Relaxed structures from a DFT study of these cases:
- the added Ru atom (originally bonded to 3 Ru) carrying 3 acac on Ru(0001) with an adatom
- the reaction Ru(acac)2* + Hacac(g) → Ru(acac)3* + 0.5 H2(g) at the added Ru atom (originally bonded to 3 Ru) on Ru(0001) with an adatom
- the added Ru atom (originally bonded to 3 Ru) carrying 2 acac on Ru(0001) with an adatom
- the reaction Ru(acac)3* → Ru(acac)3(g) at the added Ru atom (originally bonded to 3 Ru) on Ru(0001) with an adatom
- the reaction Ru* + 3 Hacac(g) → Ru(acac)3(g) + 1.5 H2(g) at the added Ru atom (originally bonded to 3 Ru) on Ru(0001) with an adatom
- the etch reaction Ru(s) + 3 Hacac(g) → Ru(acac)3(g) + 1.5 H2(g) of bulk Ru (P63/mmc)

They can include metastable forms and reference structures, such as a clean host or a free molecule. Learned potentials proposed many of the starting structures, and made any amorphous part.

A slab (C15H21O6Ru76), relaxed in r2SCAN+rVV10 with the first 25 atoms held:
118
Lattice="13.485 0 0 6.7425 11.6784 0 0 0 25" pbc="T T F"
Ru 0 0 6
Ru 2.697 0 6
Ru 5.394 0 6
Ru 8.091 0 6
Ru 10.788 0 6
Ru 1.349 2.336 6
Ru 4.045 2.336 6
Ru 6.742 2.336 6
Ru 9.44 2.336 6
Ru 12.137 2.336 6
Ru 2.697 4.671 6
Ru 5.394 4.671 6
Ru 8.091 4.671 6
Ru 10.788 4.671 6
Ru 13.485 4.671 6
Ru 4.045 7.007 6
Ru 6.742 7.007 6
Ru 9.44 7.007 6
Ru 12.137 7.007 6
Ru 14.834 7.007 6
Ru 5.394 9.343 6
Ru 8.091 9.343 6
Ru 10.788 9.343 6
Ru 13.485 9.343 6
Ru 16.182 9.343 6
Ru 10.784 1.565 8.042
Ru 4.04 3.894 8.045
Ru 6.741 3.893 8.049
Ru 5.394 6.23 8.048
Ru 14.835 8.566 8.048
Ru 17.531 8.563 8.047
Ru 16.182 10.902 8.043
Ru 18.879 10.899 8.047
Ru 2.692 1.562 8.059
Ru 5.389 1.561 8.054
Ru 8.09 1.562 8.05
Ru 13.494 1.558 8.055
Ru 9.431 3.881 8.056
Ru 12.142 3.885 8.074
Ru 14.824 3.898 8.064
Ru 8.097 6.221 8.063
Ru 10.803 6.226 8.088
Ru 13.487 6.228 8.068
Ru 16.181 6.23 8.051
Ru 6.747 8.566 8.052
Ru 9.45 8.56 8.058
Ru 12.131 8.58 8.052
Ru 8.095 10.89 8.06
Ru 10.785 10.894 8.054
Ru 13.486 10.906 8.053
Ru 2.691 0.039 10.101
Ru 5.398 0.044 10.092
Ru 1.373 2.32 10.104
Ru 4.048 2.338 10.101
Ru 6.696 2.318 10.095
Ru 12.165 2.288 10.117
Ru 10.792 4.566 10.134
Ru 2.717 4.688 10.096
Ru 5.368 4.674 10.095
Ru 8.024 4.668 10.111
Ru 13.492 4.687 10.149
Ru 4.053 7.015 10.107
Ru 6.716 6.994 10.084
Ru 9.388 6.993 10.144
Ru 14.88 7.01 10.091
Ru 12.249 7.081 10.143
Ru 8.067 9.342 10.115
Ru 16.191 9.34 10.096
Ru 18.873 9.342 10.096
Ru 13.511 9.386 10.085
Ru 17.515 11.632 10.082
Ru 6.774 11.655 10.091
Ru 14.822 11.672 10.088
Ru 9.381 2.304 10.201
Ru 10.795 9.409 10.252
O 12.046 1.825 12.221
C 9.473 3.349 12.237
O 10.593 4.093 12.172
O 12.29 7.73 12.225
H 7.938 4.923 12.268
O 13.015 4.995 12.306
Ru 11.204 6.044 12.262
O 9.409 7.023 12.322
C 11.771 8.991 12.27
C 9.66 1.934 12.413
C 9.295 8.32 12.513
C 10.372 9.245 12.463
H 13.74 9.87 12.513
C 10.95 1.327 12.622
H 14.444 2.759 12.587
H 15.499 4.174 12.668
H 8.815 1.388 12.818
C 8.276 4.028 12.836
H 7.178 8.119 12.833
H 10.129 10.232 12.843
H 7.43 3.352 12.946
C 12.731 9.942 12.942
H 12.397 10.978 12.864
H 7.781 9.786 13.003
C 14.716 3.627 13.209
C 8.012 8.734 13.173
H 18.601 11.154 13.187
C 13.517 4.49 13.383
C 11.024 0.106 13.496
H 16.841 11.209 13.472
H 8.569 4.437 13.813
H 12.81 9.657 13.999
H 15.11 3.271 14.158
O 11.107 6.082 14.299
H 8.14 8.571 14.251
H 11.202 0.436 14.526
C 13.027 4.715 14.671
C 11.926 5.482 15.067
H 13.59 4.248 15.467
C 11.63 5.639 16.532
H 10.618 5.284 16.737
H 11.655 6.699 16.792
H 12.337 5.099 17.159

A slab (C15H21O6Ru76, net moment 0.7 μB), relaxed in r2SCAN+rVV10 with the first 25 atoms held:
118
Lattice="13.485 0 0 6.7425 11.6784 0 0 0 25" pbc="T T F"
Ru 0 0 6
Ru 2.697 0 6
Ru 5.394 0 6
Ru 8.091 0 6
Ru 10.788 0 6
Ru 1.349 2.336 6
Ru 4.045 2.336 6
Ru 6.742 2.336 6
Ru 9.44 2.336 6
Ru 12.137 2.336 6
Ru 2.697 4.671 6
Ru 5.394 4.671 6
Ru 8.091 4.671 6
Ru 10.788 4.671 6
Ru 13.485 4.671 6
Ru 4.045 7.007 6
Ru 6.742 7.007 6
Ru 9.44 7.007 6
Ru 12.137 7.007 6
Ru 14.834 7.007 6
Ru 5.394 9.343 6
Ru 8.091 9.343 6
Ru 10.788 9.343 6
Ru 13.485 9.343 6
Ru 16.182 9.343 6
Ru 10.787 6.229 8.049
Ru 12.137 8.585 8.036
Ru 17.529 8.565 8.044
Ru 10.783 10.903 8.048
Ru 16.177 10.902 8.047
Ru 18.879 10.899 8.047
Ru 2.694 1.558 8.056
Ru 5.393 1.559 8.051
Ru 8.092 1.56 8.055
Ru 10.783 1.567 8.05
Ru 13.49 1.554 8.059
Ru 4.045 3.889 8.06
Ru 6.742 3.892 8.05
Ru 9.425 3.883 8.063
Ru 12.148 3.884 8.068
Ru 14.831 3.894 8.055
Ru 5.393 6.227 8.056
Ru 8.089 6.231 8.076
Ru 13.508 6.226 8.063
Ru 16.173 6.228 8.065
Ru 6.744 8.566 8.059
Ru 9.439 8.566 8.063
Ru 14.831 8.556 8.052
Ru 8.089 10.889 8.065
Ru 13.485 10.895 8.053
Ru 0.01 0.004 10.093
Ru 2.695 0.04 10.095
Ru 5.409 0.015 10.093
Ru 1.369 2.311 10.095
Ru 4.048 2.321 10.104
Ru 6.704 2.313 10.098
Ru 12.163 2.294 10.128
Ru 5.366 4.65 10.095
Ru 10.803 4.65 10.09
Ru 2.733 4.653 10.104
Ru 8.042 4.656 10.122
Ru 13.479 4.663 10.144
Ru 6.707 6.984 10.136
Ru 9.46 7.015 10.119
Ru 12.138 7.024 10.07
Ru 17.526 7.008 10.087
Ru 10.811 9.391 10.119
Ru 13.478 9.366 10.094
Ru 16.19 9.356 10.094
Ru 18.833 9.373 10.102
Ru 17.512 11.637 10.079
Ru 14.816 11.661 10.099
Ru 9.414 2.307 10.189
Ru 14.848 7.023 10.19
Ru 8.082 9.352 10.189
H 7.963 5.252 12.048
H 11.327 9.556 12.141
C 9.562 3.705 12.218
O 10.694 4.408 12.172
O 12.036 1.995 12.264
Ru 11.568 6.309 12.335
O 6.807 6.988 12.274
O 9.653 7.292 12.307
C 9.667 2.282 12.42
O 13.206 5.088 12.356
C 14.443 5.519 12.429
C 9.355 8.578 12.368
C 8.007 9.058 12.42
C 14.801 6.905 12.488
C 6.822 8.249 12.475
H 2.958 4.659 12.558
C 8.336 4.418 12.697
H 15.849 7.082 12.713
C 10.93 1.674 12.763
H 15.098 3.498 12.76
C 10.419 9.533 12.798
H 18.934 9.911 12.776
H 7.897 10.065 12.807
H 8.797 1.822 12.878
H 7.517 3.74 12.923
C 13.929 7.936 12.94
H 18.198 8.287 12.865
H 10.039 10.547 12.896
C 15.43 4.516 12.96
O 12.662 7.833 13.051
C 5.6 8.877 13.097
H 15.527 9.366 13.093
H 13.902 10.048 13.311
C 14.536 9.184 13.513
H 17.03 11.45 13.455
H 8.612 4.999 13.585
H 10.842 9.178 13.743
C 10.907 0.602 13.813
H 11.915 0.244 14.008
H 15.499 4.661 14.047
H 5.748 8.882 14.185
H 14.624 9.062 14.599
H 10.452 0.974 14.734

A slab (C15H21O6Ru76), relaxed in r2SCAN+rVV10 with the first 25 atoms held:
118
Lattice="13.485 0 0 6.7425 11.6784 0 0 0 25" pbc="T T F"
Ru 0 0 6
Ru 2.697 0 6
Ru 5.394 0 6
Ru 8.091 0 6
Ru 10.788 0 6
Ru 1.349 2.336 6
Ru 4.045 2.336 6
Ru 6.742 2.336 6
Ru 9.44 2.336 6
Ru 12.137 2.336 6
Ru 2.697 4.671 6
Ru 5.394 4.671 6
Ru 8.091 4.671 6
Ru 10.788 4.671 6
Ru 13.485 4.671 6
Ru 4.045 7.007 6
Ru 6.742 7.007 6
Ru 9.44 7.007 6
Ru 12.137 7.007 6
Ru 14.834 7.007 6
Ru 5.394 9.343 6
Ru 8.091 9.343 6
Ru 10.788 9.343 6
Ru 13.485 9.343 6
Ru 16.182 9.343 6
Ru 6.742 3.893 8.044
Ru 5.402 6.233 8.048
Ru 13.509 6.215 8.044
Ru 12.134 8.573 8.028
Ru 14.839 8.569 8.048
Ru 8.092 10.898 8.048
Ru 10.787 10.903 8.045
Ru 13.491 10.913 8.036
Ru 16.181 10.9 8.044
Ru 18.876 10.9 8.049
Ru 2.696 1.556 8.051
Ru 5.393 1.558 8.064
Ru 8.097 1.556 8.05
Ru 10.789 1.564 8.062
Ru 13.487 1.561 8.06
Ru 4.043 3.898 8.054
Ru 9.442 3.89 8.057
Ru 12.13 3.894 8.076
Ru 14.833 3.89 8.051
Ru 8.11 6.234 8.075
Ru 10.795 6.216 8.078
Ru 16.192 6.23 8.07
Ru 6.742 8.565 8.058
Ru 9.432 8.562 8.06
Ru 17.529 8.563 8.054
Ru 2.693 0.027 10.094
Ru 5.384 0.031 10.095
Ru 1.36 2.303 10.096
Ru 4.05 2.326 10.096
Ru 6.709 2.313 10.086
Ru 12.168 2.285 10.112
Ru 13.517 4.642 10.145
Ru 2.716 4.674 10.106
Ru 5.374 4.67 10.09
Ru 8.038 4.672 10.114
Ru 4.068 7.015 10.11
Ru 6.732 7.029 10.095
Ru 9.454 7.041 10.144
Ru 12.279 7.018 10.083
Ru 14.879 7.003 10.097
Ru 18.865 9.347 10.105
Ru 8.054 9.362 10.104
Ru 10.773 9.374 10.143
Ru 13.45 9.365 10.125
Ru 16.2 9.352 10.103
Ru 17.531 11.642 10.098
Ru 6.743 11.673 10.1
Ru 14.845 11.656 10.097
Ru 9.42 2.308 10.181
Ru 10.773 4.648 10.17
O 13.028 7.431 12.009
O 7.604 4.37 12.184
O 10.029 7.253 12.247
C 12.876 8.824 12.161
H 12.407 2.555 12.295
O 10.297 4.441 12.253
Ru 11.651 5.984 12.311
C 11.471 9.272 12.302
C 9.023 2.464 12.437
C 10.289 3.122 12.374
O 13.35 4.828 12.354
C 10.236 8.578 12.366
H 16.041 4.572 12.518
H 8.111 8.99 12.469
C 7.787 3.186 12.599
H 15.225 3.017 12.678
H 11.398 10.283 12.697
H 9.038 1.456 12.835
C 11.503 2.44 12.927
H 14.836 9.026 13.023
C 9.049 9.274 12.976
H 9.148 10.358 12.959
H 11.328 1.378 13.087
H 5.724 2.868 13.073
C 15.391 3.975 13.186
C 13.812 9.34 13.233
H 13.789 10.431 13.264
C 6.707 2.575 13.447
C 14.106 4.693 13.396
H 6.78 1.488 13.483
H 11.77 2.925 13.876
H 8.944 8.926 14.01
H 2.444 3.809 14.118
H 13.515 8.948 14.217
O 11.707 6.286 14.327
H 6.816 2.968 14.464
C 13.785 5.162 14.669
C 12.662 5.901 15.073
H 14.511 4.944 15.439
C 12.538 6.314 16.513
H 12.555 7.405 16.574
H 11.572 5.99 16.902
H 13.336 5.91 17.132
